Relaxed structures from a DFT study of interstitial H in amorphous In-Zn oxide (In:Zn = 1:1)

They can include metastable forms and reference structures, such as a clean host or a free molecule. Learned potentials proposed many of the starting structures, and made any amorphous part.

A periodic cell (HIn36O90Zn36, charge -1), relaxed in r2SCAN:
163
Lattice="12.8171 0 0 0 12.8171 0 0 0 12.8171" pbc="T T T"
O 6.612 0.571 0.02
In 1.96 2.232 0.228
O 1.278 5.969 0.223
O 11.219 6.134 0.247
Zn 6.912 7.31 0.164
O 0.012 1.314 0.347
In 7.993 2.264 0.283
O 12.702 8.95 0.375
O 9.792 3.339 0.611
O 4.534 10.366 0.599
O 4.045 2.568 0.697
O 7.413 9.106 0.84
Zn 11.364 10.236 0.868
O 1.073 11.418 0.887
In 5.492 4.436 0.972
In 6.438 11.362 1.02
Zn 12.81 7.121 1.054
O 7.047 5.779 1.247
O 2.726 7.93 1.319
In 3.151 11.878 1.281
Zn 2.564 5.01 1.438
In 9.883 5.092 1.629
Zn 1.335 9.46 1.569
Zn 9.577 12.669 1.551
O 1.351 3.566 1.797
O 6.591 2.81 2.011
O 11.309 11.924 1.956
In 0.31 0.214 2.195
O 8.206 11.366 2.192
In 4.191 8.904 2.259
O 5.073 12.421 2.332
In 4.837 1.678 2.395
O 2.402 0.659 2.497
O 4.176 5.073 2.504
O 9.208 7.02 2.482
In 8.47 9.193 2.598
O 10.601 9.366 2.613
O 2.679 10.28 2.792
O 8.879 1.279 2.869
O 0.264 7.813 2.896
O 11.44 5.148 3.139
Zn 7.544 6.011 3.123
O 5.808 9.658 3.198
O 8.695 4.431 3.401
In 11.107 7.42 3.417
In 0.264 3.741 3.505
O 12.293 1.681 3.556
Zn 7.727 2.743 3.621
In 11.306 10.922 3.846
Zn 8.18 12.534 3.83
Zn 5.135 11.378 4.042
Zn 10.422 1.47 4.066
Zn 1.684 7.382 4.066
O 0.4 11.774 4.144
O 4.206 2.208 4.213
O 3.629 7.65 4.432
Zn 2.958 0.745 4.472
In 4.153 5.545 4.458
O 6.281 6.456 4.508
O 1.898 5.407 4.553
Zn 6.133 8.368 4.64
Zn 2.019 10.689 4.576
O 8.175 8.986 4.65
O 10.009 12.356 4.675
O 6.755 12.043 4.941
In 10.114 4.835 4.968
Zn 0.107 0.585 5.218
O 3.605 11.745 5.218
O 10.543 6.854 5.305
O 7.023 2.102 5.419
O 10.106 2.776 5.483
O 12.481 3.922 5.487
O 1.442 9.039 5.538
O 11.173 9.841 5.598
O 1.687 1.502 5.672
Zn 5.146 2.613 5.805
Zn 7.351 10.438 5.852
O 5.64 9.503 6.122
O 4.956 4.561 6.19
In 9.539 8.46 6.295
O 8.405 4.861 6.361
In 1.125 4.989 6.515
In 3.218 8.203 6.497
Zn 6.943 0.323 6.599
In 6.743 6.026 6.594
O 11.829 0.564 6.794
In 8.426 2.841 6.822
In 10.277 11.968 6.767
Zn 4.568 11.263 6.925
In 12.664 9.393 6.96
In 11.688 2.694 7.077
O 8.842 10.452 7.068
O 4.385 1.453 7.195
O 8.805 0.626 7.297
O 2.282 6.51 7.388
O 4.978 6.989 7.357
O 7.895 7.646 7.375
In 2.322 1.592 7.608
O 11.064 8.198 7.803
O 3.631 9.755 7.819
O 6.23 11.78 7.81
O 2.3 3.79 7.905
Zn 5.676 8.824 7.922
O 12.345 4.822 7.973
In 3.972 5.146 8.056
O 10.041 3.018 8.331
O 11.655 11.052 8.258
O 0.349 2.02 8.514
O 1.008 8.758 8.519
O 7.189 2.464 8.567
Zn 7.813 10.957 8.713
Zn 5.298 1.896 8.776
O 2.118 12.612 8.804
In 11.787 6.645 8.986
In 12.698 12.753 9.221
In 9.052 1.375 9.32
Zn 10.802 9.608 9.335
Zn 1.919 7.165 9.375
In 8.22 7.416 9.441
In 2.242 10.256 9.377
O 4.846 3.742 9.492
O 6.828 5.815 9.469
In 0.729 3.797 9.586
O 6.14 8.649 9.73
O 8.868 9.516 9.693
O 9.942 6.035 9.834
Zn 10.136 4.123 9.968
O 3.565 6.142 9.971
O 8.307 12.369 10.055
In 6.953 3.882 10.157
O 0.574 5.911 10.182
Zn 5.352 6.885 10.198
O 10.916 0.703 10.277
Zn 3.316 0.009 10.438
O 5.085 0.893 10.418
O 3.836 10.976 10.447
O 11.516 8.227 10.563
O 0.571 10.938 10.577
H 0.61 0.689 10.835
O 8.784 2.921 10.826
Zn 3.624 4.273 10.933
O 2.204 8.479 10.939
Zn 6.609 12.612 10.937
O 11.823 3.716 11.023
O 2.012 3.253 11.178
Zn 0.297 9.104 11.284
Zn 9.893 12.216 11.302
In 5 9.651 11.388
Zn 10.326 7.041 11.625
O 8.41 7.494 11.625
O 6.715 10.834 11.735
In 8.413 9.601 11.778
Zn 12.707 5.196 11.969
Zn 0.905 12.317 11.983
Zn 5.108 1.759 12.137
O 6.38 3.375 12.105
O 5.142 7.669 12.08
In 11.117 2.1 12.182
In 3.015 7.057 12.239
O 2.802 0.335 12.334
O 10.108 10.63 12.289
O 3.885 5.169 12.625
O 9.541 0.769 12.705

A periodic cell (HIn36O90Zn36, charge -1), relaxed in HSE06:
163
Lattice="12.8171 0 0 0 12.8171 0 0 0 12.8171" pbc="T T T"
Zn 6.935 7.337 0.13
In 1.929 2.242 0.224
In 8.003 2.31 0.249
O 1.293 5.99 0.206
O 11.236 6.118 0.254
O 12.815 1.347 0.387
O 12.704 8.957 0.392
O 4.601 10.505 0.518
O 9.788 3.366 0.604
O 4.011 2.572 0.685
O 7.437 9.13 0.822
Zn 11.331 10.223 0.868
O 1.099 11.425 0.877
In 5.474 4.458 1.004
In 6.49 11.505 0.95
Zn 0.003 7.121 1.059
O 6.956 5.851 1.265
O 2.769 7.971 1.275
In 3.161 11.938 1.267
Zn 2.552 5.014 1.452
Zn 1.369 9.48 1.535
Zn 9.603 12.731 1.587
In 9.9 5.088 1.652
O 1.321 3.58 1.801
O 11.307 11.912 1.943
O 6.55 2.805 1.993
In 4.289 9.018 1.994
In 0.311 0.183 2.186
O 8.196 11.4 2.162
O 5.098 12.476 2.296
In 4.776 1.727 2.401
O 2.4 0.661 2.504
O 9.232 6.988 2.47
O 4.146 5.032 2.559
In 8.433 9.211 2.598
O 10.58 9.366 2.602
O 2.752 10.29 2.722
O 8.88 1.307 2.901
O 0.243 7.76 2.912
Zn 7.49 6.079 3.114
O 11.391 5.066 3.215
O 5.79 9.585 3.195
O 8.601 4.457 3.364
In 11.085 7.44 3.425
O 12.261 1.619 3.531
In 0.185 3.653 3.478
Zn 7.676 2.744 3.605
In 11.289 10.915 3.832
Zn 8.186 12.54 3.824
Zn 5.19 11.371 3.97
Zn 10.406 1.486 4.125
Zn 1.664 7.433 4.141
O 0.395 11.727 4.089
O 4.203 2.172 4.241
Zn 3.021 0.665 4.491
In 4.097 5.548 4.503
O 6.227 6.491 4.516
Zn 2.052 10.68 4.509
O 1.9 5.498 4.613
O 8.324 8.991 4.616
O 3.632 7.652 4.692
Zn 5.603 8.327 4.685
O 10.008 12.351 4.662
In 9.931 4.9 4.934
O 6.782 12.005 4.937
Zn 0.096 0.547 5.197
O 3.674 11.656 5.17
O 10.535 6.845 5.3
O 7.026 2.099 5.426
O 10.135 2.884 5.483
O 12.813 3.589 5.512
O 1.39 9.067 5.503
O 11.175 9.871 5.601
Zn 7.419 10.334 5.719
O 1.748 1.177 5.76
Zn 5.145 2.623 5.823
O 4.909 4.567 6.204
O 5.733 9.514 6.171
O 8.308 4.847 6.343
In 9.563 8.466 6.297
In 1.174 4.915 6.517
Zn 6.968 0.283 6.59
In 6.715 6.09 6.563
O 11.771 0.584 6.737
In 2.979 8.215 6.685
In 8.422 2.841 6.821
In 10.267 11.971 6.751
Zn 4.654 11.212 6.871
In 12.649 9.456 6.957
O 8.848 10.465 7.049
In 11.689 2.689 7.068
O 4.374 1.495 7.228
O 8.816 0.651 7.28
O 7.976 7.592 7.39
O 2.272 6.423 7.477
O 5.006 6.941 7.476
In 2.322 1.554 7.64
O 11.124 8.194 7.782
O 12.334 4.8 7.892
Zn 5.608 8.806 7.948
O 3.697 9.753 7.852
O 6.221 11.83 7.863
O 2.307 3.744 7.961
In 3.981 5.117 8.095
O 10.039 3.027 8.32
O 1.192 8.777 8.329
O 11.672 11.062 8.254
O 0.333 1.986 8.519
O 7.204 2.492 8.58
Zn 7.822 10.965 8.675
Zn 5.316 1.915 8.785
In 11.747 6.586 8.929
O 2.106 12.603 8.86
In 9.068 1.392 9.304
Zn 10.802 9.592 9.326
In 12.698 12.748 9.255
Zn 1.878 7.115 9.415
In 2.26 10.259 9.389
O 4.856 3.758 9.532
In 8.221 7.421 9.454
In 0.713 3.759 9.574
O 6.862 5.837 9.628
O 6.163 8.653 9.745
O 8.876 9.513 9.682
O 9.944 6.02 9.829
Zn 10.133 4.105 9.983
O 3.559 6.141 10.027
O 8.333 12.393 10.021
O 0.517 5.862 10.136
In 6.953 3.888 10.176
Zn 5.345 6.895 10.212
O 10.914 0.723 10.279
O 5.083 0.914 10.428
Zn 3.341 0.004 10.452
O 11.546 8.194 10.517
O 3.818 10.959 10.49
O 0.575 10.903 10.551
O 8.77 2.914 10.83
H 0.551 0.689 10.879
O 2.146 8.447 10.906
Zn 6.63 12.647 10.87
O 11.821 3.697 11.026
Zn 3.608 4.284 10.968
O 1.976 3.287 11.201
Zn 0.278 9.092 11.302
In 5.086 9.693 11.344
Zn 9.873 12.251 11.311
Zn 10.36 7.027 11.611
O 8.457 7.524 11.629
O 6.778 10.877 11.707
In 8.448 9.615 11.768
Zn 12.723 5.189 11.963
Zn 0.924 12.277 11.964
Zn 5.127 1.794 12.145
O 6.381 3.413 12.127
O 5.122 7.748 12.108
In 11.13 2.098 12.193
In 3.019 7.063 12.215
O 10.151 10.626 12.226
O 2.783 0.356 12.331
O 9.55 0.798 12.722
O 3.891 5.194 12.657
O 6.655 0.621 12.776

A periodic cell (HIn36O90Zn36, charge -1), relaxed in r2SCAN:
163
Lattice="12.8171 0 0 0 12.8171 0 0 0 12.8171" pbc="T T T"
O 6.658 0.562 0.102
O 12.793 1.178 0.057
Zn 6.833 7.388 0.131
In 1.907 2.207 0.183
O 1.327 6.088 0.175
O 11.296 6.146 0.261
O 12.72 9.034 0.363
O 4.474 10.547 0.428
In 8.002 2.186 0.642
O 4.03 2.592 0.551
O 9.767 3.373 0.639
O 7.35 9.172 0.867
Zn 11.355 10.257 0.917
In 5.48 4.418 0.988
Zn 0.022 7.193 1.024
In 6.399 11.429 1.014
O 1.041 11.455 0.969
In 3.099 12.009 1.192
Zn 2.541 4.999 1.347
O 6.795 5.959 1.326
O 2.737 7.99 1.334
Zn 9.568 12.596 1.524
O 1.175 3.676 1.609
In 9.992 5.118 1.633
Zn 1.332 9.521 1.629
In 4.263 9.073 1.99
O 11.317 11.951 1.992
O 2.321 0.976 2.078
O 6.391 2.795 2.115
In 0.282 0.308 2.2
O 8.139 11.416 2.246
O 4.957 12.548 2.296
O 9.265 7.06 2.4
In 4.413 1.834 2.471
O 4.044 4.683 2.562
In 8.479 9.241 2.581
O 8.794 1.361 2.738
O 10.61 9.446 2.698
O 2.761 10.38 2.756
O 0.281 7.881 2.869
Zn 7.575 6.139 3.069
O 12.107 1.839 3.17
O 11.455 5.192 3.245
O 5.763 9.731 3.173
O 8.68 4.521 3.327
In 0.224 3.705 3.42
In 11.125 7.482 3.417
Zn 7.675 2.875 3.567
Zn 8.062 12.701 3.824
In 11.314 11.054 3.91
Zn 5.068 11.491 3.941
Zn 10.414 1.533 3.974
Zn 1.694 7.426 4.078
O 0.461 11.81 4.237
O 4.105 2.143 4.418
In 4.117 5.497 4.407
O 6.259 6.43 4.455
O 3.735 7.625 4.473
Zn 5.774 8.309 4.529
Zn 2.061 10.631 4.545
O 1.915 5.509 4.569
O 8.175 8.908 4.596
O 9.904 12.471 4.626
In 10.012 4.921 4.947
O 6.672 12.095 4.98
O 7.176 2.205 5.292
O 10.506 6.929 5.296
O 3.672 11.594 5.307
O 10.224 2.869 5.421
Zn 3.516 0.723 5.538
O 0.134 3.518 5.474
O 1.47 8.948 5.493
Zn 7.298 10.369 5.549
Zn 5.374 2.754 5.715
O 11.13 10.067 5.726
Zn 0.587 12.617 6.038
O 5.672 9.407 6.135
O 4.945 4.574 6.189
In 9.495 8.512 6.314
O 1.886 1.12 6.373
O 8.418 4.854 6.377
In 1.238 4.892 6.515
In 6.738 5.988 6.494
In 3.251 8.06 6.519
Zn 6.737 0.359 6.652
In 10.063 11.953 6.711
In 8.516 2.805 6.792
O 11.728 0.453 6.853
In 12.747 9.47 6.935
Zn 4.544 10.891 6.903
O 5.002 1.263 7.012
In 11.829 2.575 6.968
O 8.595 10.428 6.974
O 8.608 0.613 7.288
O 2.352 6.415 7.439
O 5.047 6.909 7.401
O 7.861 7.595 7.422
O 0.83 11.307 7.65
O 11.034 8.306 7.778
O 3.502 9.58 7.842
O 12.385 4.859 7.881
Zn 6.015 8.615 7.853
O 2.337 3.744 8.043
O 6.094 11.579 8.041
In 4.019 5.119 8.139
O 10.165 2.93 8.23
In 2.393 1.551 8.315
O 7.264 2.588 8.583
O 0.815 8.54 8.59
O 10.809 11.281 8.605
O 0.268 1.911 8.694
Zn 5.355 1.984 8.768
Zn 7.964 10.899 8.761
H 5.585 11.932 8.79
In 11.917 6.785 8.92
In 12.362 12.621 8.978
In 2.053 10.268 9.214
In 9.111 1.384 9.304
Zn 1.974 7.161 9.412
Zn 10.718 9.572 9.385
In 8.294 7.309 9.501
O 4.884 3.747 9.585
In 0.658 3.841 9.574
O 6.849 5.828 9.71
O 6.066 8.698 9.721
O 8.783 9.392 9.734
Zn 10.241 4.159 9.798
O 10.06 6.081 9.784
O 3.586 6.19 10.044
O 8.391 12.362 10.03
O 3.745 11.148 10.102
O 0.581 5.943 10.175
Zn 3.426 0.222 10.345
In 7.07 3.867 10.272
Zn 5.364 6.953 10.273
O 10.981 0.749 10.368
O 5.322 0.912 10.423
O 0.484 11.217 10.495
O 11.52 8.296 10.606
O 8.976 2.962 10.746
O 2.208 8.654 10.929
O 11.819 3.782 11.019
Zn 3.596 4.301 10.997
Zn 6.835 12.694 11.065
O 1.923 3.391 11.227
In 4.895 9.829 11.175
Zn 0.302 9.177 11.277
Zn 9.971 12.203 11.306
Zn 10.386 7.039 11.635
O 8.453 7.472 11.711
O 6.688 10.858 11.697
In 8.362 9.59 11.803
Zn 12.803 5.17 11.984
Zn 0.796 12.331 12.024
O 2.668 0.315 12.139
In 11.006 2.164 12.117
O 5.074 7.893 12.098
Zn 5.24 1.787 12.153
O 6.553 3.354 12.225
In 3.026 7.162 12.222
O 10.024 10.656 12.392
O 9.5 0.767 12.718
O 3.934 5.271 12.651

A periodic cell (HIn36O90Zn36, charge -1), relaxed in HSE06:
163
Lattice="12.8171 0 0 0 12.8171 0 0 0 12.8171" pbc="T T T"
O 6.677 0.576 0.094
O 12.794 1.192 0.063
Zn 6.848 7.395 0.128
In 1.905 2.213 0.197
O 1.338 6.087 0.181
O 11.299 6.139 0.261
O 12.712 9.036 0.373
O 4.494 10.588 0.41
In 8.007 2.205 0.626
O 4.028 2.592 0.567
O 9.765 3.383 0.63
O 7.372 9.177 0.868
Zn 11.334 10.252 0.921
In 5.476 4.423 0.994
Zn 0.031 7.19 1.031
O 1.053 11.467 0.959
In 6.413 11.46 0.997
In 3.102 12.025 1.185
O 6.775 5.965 1.318
O 2.747 8.025 1.309
Zn 2.545 4.992 1.356
Zn 9.584 12.621 1.539
O 1.189 3.665 1.647
In 10.006 5.111 1.64
Zn 1.349 9.537 1.594
In 4.272 9.113 1.929
O 11.325 11.944 2.003
O 2.316 0.969 2.075
O 6.395 2.795 2.098
In 0.285 0.301 2.193
O 8.137 11.422 2.228
O 4.963 12.549 2.281
O 9.277 7.048 2.39
In 4.425 1.822 2.463
O 4.057 4.721 2.572
In 8.481 9.254 2.581
O 8.804 1.361 2.745
O 10.605 9.447 2.706
O 2.772 10.391 2.734
O 0.253 7.836 2.887
Zn 7.565 6.139 3.054
O 12.113 1.815 3.177
O 5.742 9.701 3.167
O 8.672 4.524 3.317
O 11.44 5.159 3.256
In 0.2 3.678 3.433
In 11.101 7.479 3.419
Zn 7.676 2.868 3.558
Zn 8.08 12.684 3.821
In 11.32 11.046 3.917
Zn 5.083 11.483 3.928
Zn 10.418 1.529 3.993
Zn 1.657 7.412 4.121
O 0.459 11.794 4.244
O 4.131 2.116 4.401
In 4.097 5.496 4.424
O 6.255 6.445 4.453
O 3.711 7.602 4.538
Zn 5.686 8.302 4.535
Zn 2.074 10.627 4.53
O 1.912 5.503 4.609
O 8.226 8.93 4.586
O 9.918 12.459 4.631
In 9.981 4.922 4.938
O 6.687 12.079 4.972
O 7.184 2.216 5.295
O 10.481 6.92 5.284
O 3.686 11.589 5.293
O 10.221 2.885 5.425
Zn 3.529 0.719 5.549
O 0.146 3.494 5.485
O 1.463 8.949 5.501
Zn 7.306 10.347 5.55
Zn 5.373 2.754 5.711
O 11.142 10.066 5.729
Zn 0.581 12.62 6.042
O 5.689 9.396 6.141
O 4.929 4.576 6.181
In 9.502 8.511 6.313
O 1.896 1.104 6.376
O 8.391 4.849 6.361
In 1.238 4.868 6.53
In 6.731 5.999 6.471
Zn 6.747 0.363 6.631
In 3.212 8.045 6.558
In 10.067 11.957 6.713
In 8.512 2.812 6.793
O 11.723 0.458 6.858
In 12.75 9.476 6.934
Zn 4.551 10.871 6.889
O 5.014 1.268 7.013
In 11.819 2.574 6.97
O 8.614 10.427 6.971
O 8.619 0.622 7.287
O 5.055 6.884 7.416
O 7.873 7.58 7.428
O 2.349 6.393 7.455
O 0.816 11.303 7.66
O 11.046 8.293 7.763
O 3.488 9.583 7.833
O 12.391 4.861 7.883
Zn 6.022 8.589 7.853
O 6.102 11.574 8.029
O 2.332 3.739 8.055
In 4.014 5.113 8.141
O 10.16 2.937 8.22
In 2.372 1.546 8.313
O 7.27 2.599 8.585
O 0.825 8.542 8.57
O 10.804 11.284 8.603
O 0.257 1.913 8.689
Zn 5.36 1.989 8.772
Zn 7.988 10.915 8.755
H 5.601 11.949 8.765
In 11.91 6.778 8.915
In 12.351 12.615 8.977
In 2.044 10.26 9.213
In 9.114 1.401 9.298
Zn 1.957 7.149 9.429
Zn 10.706 9.559 9.364
In 8.297 7.306 9.506
In 0.652 3.831 9.578
O 4.886 3.759 9.579
O 6.05 8.699 9.723
O 8.773 9.388 9.734
Zn 10.243 4.159 9.803
O 6.867 5.839 9.778
O 10.059 6.085 9.775
O 3.586 6.186 10.046
O 8.387 12.39 10.022
O 3.72 11.122 10.126
O 0.559 5.93 10.167
Zn 3.425 0.209 10.346
In 7.065 3.87 10.271
Zn 5.358 6.956 10.281
O 10.977 0.76 10.362
O 5.313 0.914 10.427
O 0.488 11.23 10.488
O 11.523 8.29 10.589
O 8.963 2.97 10.733
O 2.182 8.624 10.929
O 11.819 3.772 11.021
Zn 3.581 4.311 10.995
Zn 6.828 12.7 11.055
O 1.908 3.4 11.243
In 4.918 9.837 11.167
Zn 0.292 9.171 11.283
Zn 9.952 12.225 11.307
Zn 10.393 7.038 11.631
O 8.467 7.493 11.709
O 6.702 10.861 11.698
In 8.372 9.596 11.802
Zn 12.807 5.177 11.981
Zn 0.812 12.346 12.018
O 2.674 0.334 12.147
In 11.013 2.165 12.117
O 5.065 7.918 12.109
Zn 5.249 1.797 12.16
O 6.552 3.362 12.223
In 3.031 7.161 12.226
O 10.028 10.659 12.371
O 9.511 0.786 12.726
O 3.939 5.274 12.654

A periodic cell (In36O90Zn36), relaxed in r2SCAN:
162
Lattice="12.8171 0 0 0 12.8171 0 0 0 12.8171" pbc="T T T"
O 6.649 0.544 0.127
O 12.766 1.177 0.082
Zn 6.822 7.379 0.114
In 1.873 2.212 0.21
O 1.283 6.037 0.165
O 11.241 6.137 0.259
O 12.698 8.988 0.315
O 4.405 10.492 0.435
O 3.993 2.579 0.564
O 9.764 3.346 0.656
In 8.013 2.142 0.758
O 7.329 9.164 0.82
Zn 11.364 10.207 0.894
In 5.452 4.43 1.018
Zn 12.812 7.159 1.02
O 0.981 11.416 0.987
In 6.324 11.377 1.008
O 6.773 5.964 1.323
O 2.688 7.941 1.316
In 3.038 11.941 1.282
Zn 9.539 12.329 1.251
Zn 2.509 5.003 1.372
In 9.938 5.091 1.643
Zn 1.287 9.476 1.614
O 1.171 3.651 1.653
In 4.207 8.989 2.041
O 11.276 11.917 1.958
In 0.233 0.284 2.221
O 2.295 0.925 2.16
O 6.341 2.795 2.165
O 8.122 11.365 2.168
O 4.916 12.499 2.307
In 4.422 1.793 2.447
O 9.217 7.009 2.422
O 4.016 4.721 2.578
In 8.416 9.19 2.564
O 10.549 9.402 2.656
O 8.699 1.406 2.789
O 0.239 7.882 2.85
O 2.71 10.313 2.766
Zn 7.524 6.079 3.077
O 5.769 9.7 3.107
O 12.085 1.817 3.217
O 11.409 5.166 3.243
In 0.188 3.681 3.446
O 8.59 4.448 3.355
In 11.092 7.455 3.404
Zn 7.546 2.799 3.705
Zn 8.106 12.613 3.713
Zn 10.349 1.522 3.919
In 11.248 11.006 3.865
Zn 5.086 11.41 3.956
Zn 1.676 7.467 4.053
O 0.406 11.727 4.172
O 4.104 2.08 4.401
In 4.096 5.55 4.416
O 3.725 7.683 4.388
O 6.232 6.418 4.47
Zn 5.906 8.328 4.52
O 1.889 5.572 4.574
O 8.093 8.911 4.593
Zn 2.02 10.577 4.553
O 9.903 12.453 4.618
In 9.948 4.916 4.926
O 6.701 12.079 4.871
Zn 3.262 0.548 5.051
O 10.467 6.917 5.286
O 3.655 11.524 5.293
O 10.165 2.862 5.397
O 6.988 2.13 5.489
O 0.12 3.621 5.517
O 1.434 8.932 5.505
Zn 7.252 10.4 5.637
O 11.12 10.051 5.706
O 1.662 1.129 5.844
Zn 5.163 2.684 5.861
Zn 0.433 12.524 5.961
O 5.601 9.407 6.121
O 4.887 4.575 6.192
In 9.467 8.51 6.296
O 8.381 4.838 6.383
In 3.326 8.175 6.448
In 1.11 5.145 6.507
In 6.712 5.978 6.505
Zn 6.895 0.292 6.568
In 10.079 11.94 6.712
In 8.491 2.812 6.822
O 11.718 0.495 6.887
In 11.773 2.603 6.9
In 12.716 9.473 6.944
O 8.622 10.419 6.973
Zn 4.616 11.043 7.051
O 8.723 0.666 7.276
O 4.33 1.517 7.295
O 2.351 6.57 7.422
O 5.039 6.935 7.376
O 7.835 7.601 7.406
In 2.329 1.927 7.561
O 0.849 11.346 7.599
O 10.995 8.298 7.77
Zn 6.004 8.638 7.836
O 3.476 9.678 7.804
O 6.175 11.829 7.833
O 12.339 4.894 7.915
O 2.265 3.951 7.965
In 4.014 5.191 8.133
O 10.192 2.958 8.227
O 0.52 1.852 8.631
O 7.247 2.544 8.614
O 0.734 8.591 8.645
O 10.877 11.275 8.579
Zn 7.76 10.979 8.694
Zn 5.379 1.958 8.821
In 11.872 6.813 8.96
In 12.412 12.633 8.953
In 2.023 10.263 9.191
In 9.136 1.396 9.302
Zn 10.627 9.583 9.343
Zn 1.956 7.185 9.377
In 8.258 7.348 9.486
In 0.676 3.834 9.578
O 4.875 3.772 9.577
O 6.848 5.82 9.683
O 6.03 8.668 9.706
O 8.691 9.472 9.693
Zn 10.243 4.192 9.782
O 10.022 6.103 9.8
O 3.556 6.185 10.043
O 8.39 12.381 10.015
O 3.716 11.07 10.11
O 0.569 5.958 10.175
O 11.029 0.772 10.331
In 7.072 3.872 10.296
Zn 5.355 6.91 10.276
O 5.284 0.964 10.497
O 0.51 11.263 10.471
O 11.436 8.337 10.611
O 8.993 2.989 10.721
Zn 3.726 12.759 10.828
O 2.193 8.632 10.917
O 11.83 3.761 10.99
Zn 3.6 4.276 10.995
Zn 6.849 12.712 11.062
O 1.966 3.284 11.169
Zn 0.284 9.132 11.226
In 4.875 9.752 11.186
Zn 9.998 12.201 11.211
Zn 10.332 7.056 11.651
O 8.417 7.513 11.679
O 6.617 10.875 11.68
In 8.323 9.635 11.766
Zn 12.724 5.198 11.96
In 10.984 2.169 12.115
O 5.049 7.832 12.087
Zn 0.721 12.307 12.058
O 2.585 0.283 12.239
Zn 5.307 1.853 12.226
In 2.985 7.12 12.203
O 6.592 3.376 12.276
O 9.955 10.741 12.446
O 9.473 0.771 12.664
O 3.897 5.238 12.655
